Relaxed structures: SrSn0.5Ti0.5O3/SrTiO3 on SrSn0.5Ti0.5O3(001)

Each layer is strained to the substrate's lattice, and an alloy is one ordered cell. In a superlattice, the layers' middles were held while the interfaces relaxed.

Bulk SrSn0.5Ti0.5O3, strained in its (001) plane, started from a⁻a⁻c⁻ tilts (SrSn0.5Ti0.5O3), relaxed in r2SCAN:
{"group": "P-1", "cell": {"a": 5.616, "b": 5.623, "c": 5.623, "alpha": 90.0, "beta": 119.83, "gamma": 119.92}, "sites": [["O", "2i", 0.0027, 0.2274, 0.2866], ["O", "2i", 0.0479, 0.308, 0.7966], ["O", "2i", 0.4888, 0.7707, 0.7196], ["Sn", "1a", 0, 0, 0], ["Sr", "2i", 0.497, 0.2468, 0.7465], ["Ti", "1g", 0, 0.5, 0.5]]}

Bulk SrTiO3, strained in its (001) plane, started from a⁻a⁻c⁻ tilts (SrTiO3), relaxed in r2SCAN:
{"group": "C2/c", "cell": {"a": 9.553, "b": 5.623, "c": 5.623, "beta": 126.06}, "sites": [["O", "4e", 0, 0.2244, 0.25], ["O", "8f", 0.2373, 0.4999, 0.7374], ["Sr", "4e", 0, 0.2495, 0.75], ["Ti", "4d", 0.25, 0.25, 0.5]]}

A superlattice of the two layers (72 O, 6 Sn, 24 Sr and 18 Ti atoms), relaxed in r2SCAN:
120
Lattice="5.623 0 0 0 5.623 0 -0.0245 0 46.9557" pbc="T T T"
Sn 0.003 0.005 0.037
Ti 2.802 2.82 0.02
O 4.057 1.315 0.206
O 4.313 4.059 0.21
Sr 5.605 2.744 2.008
O 2.536 2.838 1.962
Sr 2.825 5.558 2.005
O 0.273 0.031 2.056
O 4.152 1.283 3.785
O 4.338 4.157 3.781
Ti 5.616 0.001 3.993
Sn 2.806 2.813 3.988
O 1.275 1.47 4.198
O 1.46 4.343 4.194
O 5.333 5.598 5.923
Sr 2.788 0.066 5.969
O 3.086 2.788 6.014
Sr 0.008 2.877 5.968
O 1.328 1.539 7.743
O 1.532 4.289 7.741
Sn 5.614 0 7.947
Ti 2.803 2.812 7.947
O 4.074 1.334 8.154
O 4.277 4.084 8.152
Sr 5.596 2.744 9.935
O 2.522 2.837 9.889
Sr 2.817 5.556 9.934
O 0.268 0.026 9.98
O 4.135 1.273 11.716
O 4.339 4.146 11.714
Ti 5.61 0 11.921
Sn 2.798 2.812 11.921
O 1.258 1.477 12.128
O 1.461 4.35 12.126
Sr 2.78 0.067 13.909
Sr 0.001 2.879 13.907
O 5.329 5.597 13.862
O 3.075 2.786 13.954
O 1.318 1.54 15.692
O 1.523 4.289 15.688
Sn 5.605 0 15.896
Ti 2.795 2.811 15.891
O 4.062 1.333 16.098
O 4.268 4.083 16.095
O 2.521 2.841 17.834
O 0.246 0.027 17.928
Sr 5.586 2.741 17.886
Sr 2.806 5.551 17.883
O 4.092 1.24 19.691
O 4.36 4.119 19.694
Ti 5.608 0.007 19.877
Sn 2.785 2.814 19.86
O 1.208 1.515 20.056
O 1.484 4.388 20.06
O 5.387 5.596 21.84
Sr 2.782 0.088 21.875
O 3.02 2.771 21.882
Sr 5.606 2.909 21.875
O 1.336 1.411 23.659
O 1.426 4.224 23.657
Ti 5.585 0.118 23.773
Ti 2.795 2.93 23.796
O 4.178 1.356 23.928
O 4.211 4.173 23.927
O 0.155 0.007 25.718
Sr 2.778 0.007 25.725
O 2.611 2.819 25.717
Sr 5.606 2.816 25.724
O 4.206 1.47 27.537
O 4.18 4.279 27.537
Ti 5.601 5.527 27.642
Ti 2.788 2.716 27.652
O 1.417 1.42 27.763
O 1.349 4.231 27.763
O 5.446 0.028 29.58
O 2.941 2.84 29.58
Sr 5.595 2.768 29.588
Sr 2.792 5.58 29.589
O 1.381 1.406 31.412
O 1.381 4.217 31.412
Ti 5.599 0 31.509
Ti 2.787 2.812 31.509
O 4.193 1.406 31.607
O 4.193 4.217 31.607
O 0.119 0 33.44
Sr 2.784 0 33.44
O 2.644 2.812 33.44
Sr 5.602 2.811 33.44
O 4.193 1.406 35.273
O 4.193 4.217 35.273
Ti 5.599 0 35.371
Ti 2.787 2.812 35.371
O 1.381 1.406 35.469
O 1.381 4.217 35.469
Sr 2.79 0 37.302
O 5.455 0 37.302
O 2.93 2.811 37.302
Sr 5.595 2.812 37.302
O 1.393 1.434 39.118
O 1.367 4.247 39.119
Ti 2.785 2.733 39.235
Ti 5.602 5.546 39.225
O 4.192 1.448 39.337
O 4.194 4.262 39.337
Sr 2.781 0.011 41.145
Sr -0.015 2.825 41.144
O 0.152 0.004 41.155
O 2.609 2.815 41.154
O 4.182 1.37 42.938
O 4.202 4.175 42.936
Ti 5.591 0.122 43.07
Ti 2.801 2.932 43.093
O 1.343 1.41 43.209
O 1.423 4.221 43.207
Sr 2.781 0.097 44.984
O 3.004 2.785 45.02
Sr -0.02 2.901 44.984
O 5.361 5.583 44.977
O 1.285 1.572 46.789
O 1.55 4.323 46.793
